Relaxed structures: C2/c SrGeO3(10-1) on Pnma GeS(100)

1 cell of SrGeO3(10-1) on 6 of GeS(100), with [010] along [010]; the film is strained by −0.3% and −1.7% in the plane and +1.0% along its normal. The learned potential PET-MAD placed the film on the substrate, for up to three pairs of terminations. DFT then relaxed up to 6 Å on each side of the interface, with the rest of the substrate held and the rest of the film rigid, and the same atoms of each slab alone.

The interface (84 Ge, 72 O, 60 S and 24 Sr atoms), relaxed in r2SCAN+rVV10:
240
Lattice="7.2042 0 0 0 13.2279 0 0 0 60.48" pbc="T T F"
Ge 2.701 2.646 7.288
Ge 6.303 2.646 7.288
Ge 2.701 7.055 7.288
Ge 6.303 7.055 7.288
Ge 2.701 11.465 7.288
Ge 6.303 11.465 7.288
S 0.903 4.247 7.598
S 4.505 4.247 7.598
S 0.903 8.656 7.598
S 4.505 8.656 7.598
S 0.903 13.065 7.598
S 4.505 13.065 7.598
S 2.705 2.056 9.629
S 6.307 2.056 9.629
S 2.705 6.465 9.629
S 6.307 6.465 9.629
S 2.705 10.875 9.629
S 6.307 10.875 9.629
Ge 0.904 0.457 9.931
Ge 4.506 0.457 9.931
Ge 0.904 4.867 9.931
Ge 4.506 4.867 9.931
Ge 0.904 9.276 9.931
Ge 4.506 9.276 9.931
Ge 2.702 3.83 12.652
Ge 6.304 3.83 12.652
Ge 2.702 8.24 12.652
Ge 6.304 8.24 12.652
Ge 2.702 12.649 12.652
Ge 6.304 12.649 12.652
S 0.9 2.235 12.948
S 4.503 2.235 12.948
S 0.9 6.644 12.948
S 4.503 6.644 12.948
S 0.9 11.054 12.948
S 4.503 11.054 12.948
S 2.702 0.03 15.017
S 6.304 0.03 15.017
S 2.702 4.44 15.017
S 6.304 4.44 15.017
S 2.702 8.849 15.017
S 6.304 8.849 15.017
Ge 0.9 1.626 15.313
Ge 4.503 1.626 15.313
Ge 0.9 6.035 15.313
Ge 4.503 6.035 15.313
Ge 0.9 10.444 15.313
Ge 4.503 10.444 15.313
Ge 2.702 2.784 17.912
Ge 6.304 2.784 17.912
Ge 2.702 7.193 17.912
Ge 6.304 7.193 17.912
Ge 2.702 11.602 17.912
Ge 6.304 11.602 17.912
S 0.9 4.379 18.207
S 4.503 4.379 18.207
S 0.9 8.788 18.207
S 4.503 8.788 18.207
S 0.9 13.197 18.207
S 4.503 13.197 18.207
S 2.702 2.174 20.277
S 6.304 2.174 20.277
S 2.702 6.584 20.277
S 6.304 6.584 20.277
S 2.702 10.993 20.277
S 6.304 10.993 20.277
Ge 0.9 0.579 20.572
Ge 4.503 0.579 20.572
Ge 0.9 4.988 20.572
Ge 4.503 4.988 20.572
Ge 0.9 9.398 20.572
Ge 4.503 9.398 20.572
Ge 2.702 3.83 23.171
Ge 6.304 3.83 23.171
Ge 2.702 8.24 23.171
Ge 6.304 8.24 23.171
Ge 2.702 12.649 23.171
Ge 6.304 12.649 23.171
S 0.9 2.235 23.466
S 4.503 2.235 23.466
S 0.9 6.644 23.466
S 4.503 6.644 23.466
S 0.9 11.054 23.466
S 4.503 11.054 23.466
S 2.702 0.03 25.536
S 6.304 0.03 25.536
S 2.702 4.44 25.536
S 6.304 4.44 25.536
S 2.702 8.849 25.536
S 6.304 8.849 25.536
Ge 0.9 1.626 25.832
Ge 4.503 1.626 25.832
Ge 0.9 6.035 25.832
Ge 4.503 6.035 25.832
Ge 0.9 10.444 25.832
Ge 4.503 10.444 25.832
Ge 6.292 2.899 28.349
Ge 2.698 2.897 28.353
Ge 2.755 11.542 28.447
S 0.892 4.447 28.496
Ge 6.37 7.23 28.634
Ge 6.346 11.51 28.606
Ge 2.629 7.228 28.735
S 0.929 13.163 28.745
S 4.486 4.475 28.786
S 4.55 13.154 28.791
S 0.907 8.806 28.996
S 4.526 8.809 28.959
S 2.704 2.22 30.766
S 6.33 2.202 30.774
S 2.815 11.095 30.818
Ge 0.933 0.664 30.968
S 6.304 6.512 30.976
S 6.32 11.12 31.029
Ge 4.502 0.623 31.09
Ge 0.782 4.728 31.13
S 2.646 6.494 31.116
Ge 4.478 4.932 31.19
Ge 4.541 9.458 31.233
Ge 1.003 9.8 31.658
O 0.273 4.817 33.16
O 1.3 11.077 33.25
Sr 1.175 6.952 33.98
Sr 0.776 0.184 34.168
Ge 6.801 3.918 34.443
Ge 2.278 10.475 34.527
O 4.039 10.697 34.498
O 5.023 3.962 34.597
O 3.234 6.229 34.831
O 7.138 2.304 34.913
O 5.849 12.886 34.872
O 2.087 8.884 35.121
Ge 5.144 11.539 35.629
Ge 3.938 4.918 35.651
Sr 4.641 1.652 35.784
O 0.289 4.866 35.817
Sr 4.487 8.222 35.789
O 1.62 11.53 35.827
O 2.138 0.896 36.428
O 6.986 7.508 36.391
O 5.879 10.279 36.534
O 3.227 3.688 36.618
O 4.929 5.794 36.893
O 4.19 12.383 36.921
Ge 6.714 5.929 37.013
Ge 2.418 12.55 37.06
Sr 1.05 2.913 37.33
Sr 0.849 9.497 37.348
O 5.691 2.09 37.89
O 3.448 8.713 37.902
O 7.056 5.141 38.504
O 2.063 11.734 38.524
Sr 4.529 4.243 39.011
Sr 4.594 10.857 39.012
Ge 6.009 1.217 39.33
Ge 3.114 7.831 39.331
O 0.596 1.304 39.481
O 1.322 7.915 39.483
O 2.337 3.392 39.636
O 6.782 10 39.633
O 3.468 6.25 39.859
O 5.654 12.866 39.864
Ge 1.647 2.199 40.637
O 5.256 2.201 40.635
Sr 0.958 5.503 40.636
Ge 0.27 8.811 40.637
O 3.866 8.814 40.636
Sr 0.959 12.118 40.637
O 5.661 4.763 41.412
O 3.463 11.375 41.41
O 2.338 1.006 41.639
O 6.783 7.621 41.64
O 0.596 3.093 41.793
O 1.32 9.71 41.791
Ge 6.008 3.182 41.943
Ge 3.112 9.796 41.943
Sr 4.529 0.151 42.261
Sr 4.593 6.766 42.262
O 2.078 5.893 42.791
O 7.044 12.508 42.791
O 5.679 2.352 43.406
O 3.44 8.961 43.405
Sr 0.992 1.473 43.935
Sr 0.927 8.087 43.934
Ge 2.406 5.061 44.253
Ge 6.716 11.675 44.254
O 4.198 5.148 44.405
O 4.924 11.76 44.406
O 3.18 0.617 44.556
O 5.939 7.237 44.559
O 2.051 3.483 44.787
O 7.07 10.094 44.782
Sr 4.561 2.734 45.561
O 1.654 6.046 45.558
Ge 5.25 6.043 45.561
Sr 4.561 9.348 45.56
O 0.264 12.658 45.559
Ge 3.872 12.655 45.56
O 7.065 1.991 46.334
O 2.059 8.607 46.336
O 5.94 4.85 46.562
O 3.181 11.465 46.564
O 4.922 0.326 46.714
O 4.198 6.937 46.716
Ge 6.714 0.412 46.867
Ge 2.406 7.026 46.866
Sr 0.927 3.995 47.184
Sr 0.992 10.611 47.185
O 3.462 3.122 47.697
O 5.661 9.731 47.694
O 2.099 6.159 48.313
O 7.019 12.77 48.313
Sr 4.632 5.327 48.885
Sr 4.489 11.942 48.884
Ge 3.109 2.333 49.177
Ge 6.013 8.946 49.176
O 1.328 2.433 49.283
O 0.59 9.049 49.281
O 6.799 4.523 49.534
O 2.318 11.143 49.536
O 3.421 0.752 49.793
O 5.706 7.365 49.797
O 3.85 3.395 50.402
Sr 1.025 6.601 50.392
O 5.271 10.008 50.399
Sr 0.889 13.212 50.391
Ge 0.333 3.321 50.51
Ge 1.584 9.936 50.51
O 6.854 1.991 51.324
O 2.273 8.603 51.316
O 3.547 5.863 51.492
O 5.58 12.478 51.486
O 1.347 4.336 51.559
O 0.569 10.946 51.562
Ge 3.122 4.24 51.875
Ge 5.998 10.854 51.873
Sr 4.706 1.413 51.97
Sr 4.421 8.024 51.972
O 3.583 3.205 53.122
O 5.531 9.821 53.119

The strained slab of C2/c SrGeO3(10-1) alone (24 Ge, 72 O and 24 Sr atoms), relaxed in r2SCAN+rVV10:
120
Lattice="7.2042 0 0 0 13.2279 0 0 0 33.6" pbc="T T F"
O 0.025 5.045 6.771
O 1.911 11.651 6.771
Sr 0.849 0.274 7.91
Sr 1.097 6.89 7.912
Ge 6.74 4.041 8.033
Ge 2.409 10.654 8.034
O 4.962 3.984 8.334
O 4.188 10.601 8.332
O 7.131 2.415 8.452
O 2.023 9.027 8.458
O 3.236 6.299 8.593
O 5.915 12.915 8.596
Ge 3.94 4.973 9.398
Ge 5.21 11.587 9.398
Sr 4.669 1.696 9.503
O 0.256 4.902 9.499
Sr 4.481 8.31 9.502
O 1.69 11.517 9.5
O 2.119 0.933 10.099
O 7.032 7.547 10.1
O 3.225 3.76 10.383
O 5.925 10.373 10.382
O 4.943 5.868 10.616
O 4.208 12.48 10.618
Ge 6.725 5.966 10.724
Ge 2.426 12.58 10.724
Sr 1.045 2.966 11.016
Sr 0.901 9.58 11.017
O 5.718 2.144 11.587
O 3.432 8.759 11.588
O 7.078 5.172 12.204
O 2.071 11.788 12.205
Sr 4.543 4.295 12.713
Sr 4.608 10.909 12.714
Ge 6.023 1.269 13.032
Ge 3.128 7.883 13.033
O 0.61 1.356 13.183
O 1.336 7.968 13.185
O 2.351 3.444 13.338
O 6.796 10.052 13.335
O 3.482 6.302 13.561
O 5.668 12.918 13.566
Ge 1.661 2.251 14.339
O 5.271 2.253 14.337
Sr 0.972 5.556 14.339
Ge 0.284 8.863 14.339
O 3.88 8.866 14.338
Sr 0.974 12.17 14.339
O 5.675 4.815 15.114
O 3.478 11.427 15.112
O 2.352 1.058 15.341
O 6.797 7.673 15.342
O 0.61 3.145 15.495
O 1.334 9.762 15.493
Ge 6.022 3.234 15.645
Ge 3.127 9.848 15.646
Sr 4.543 0.203 15.963
Sr 4.608 6.818 15.964
O 2.092 5.945 16.493
O 7.058 12.56 16.493
O 5.693 2.404 17.108
O 3.454 9.013 17.107
Sr 1.006 1.525 17.637
Sr 0.941 8.139 17.636
Ge 2.421 5.113 17.955
Ge 6.73 11.727 17.956
O 4.212 5.2 18.107
O 4.938 11.812 18.108
O 3.194 0.669 18.258
O 5.953 7.289 18.262
O 2.066 3.535 18.489
O 7.084 10.146 18.484
Sr 4.576 2.786 19.263
O 1.668 6.098 19.26
Ge 5.264 6.095 19.263
Sr 4.575 9.4 19.262
O 0.278 12.71 19.261
Ge 3.886 12.708 19.263
O 7.08 2.043 20.036
O 2.073 8.659 20.038
O 5.954 4.902 20.264
O 3.195 11.517 20.266
O 4.936 0.378 20.416
O 4.212 6.989 20.418
Ge 6.729 0.464 20.569
Ge 2.42 7.078 20.569
Sr 0.941 4.047 20.886
Sr 1.006 10.663 20.887
O 3.476 3.174 21.399
O 5.675 9.783 21.396
O 2.113 6.211 22.015
O 7.033 12.822 22.015
Sr 4.646 5.379 22.587
Sr 4.504 11.994 22.586
Ge 3.123 2.385 22.879
Ge 6.027 8.998 22.878
O 1.342 2.485 22.985
O 0.604 9.101 22.983
O 6.813 4.575 23.236
O 2.332 11.195 23.238
O 3.436 0.804 23.495
O 5.72 7.417 23.499
Sr 0.903 0.036 24.093
O 3.864 3.447 24.104
Sr 1.04 6.653 24.094
O 5.286 10.06 24.101
Ge 0.347 3.373 24.212
Ge 1.599 9.988 24.212
O 6.868 2.043 25.026
O 2.288 8.655 25.018
O 3.561 5.915 25.194
O 5.594 12.53 25.189
O 1.361 4.388 25.261
O 0.584 10.998 25.264
Ge 3.136 4.292 25.577
Ge 6.012 10.906 25.575
Sr 4.72 1.465 25.672
Sr 4.435 8.076 25.674
O 3.597 3.257 26.824
O 5.545 9.873 26.821
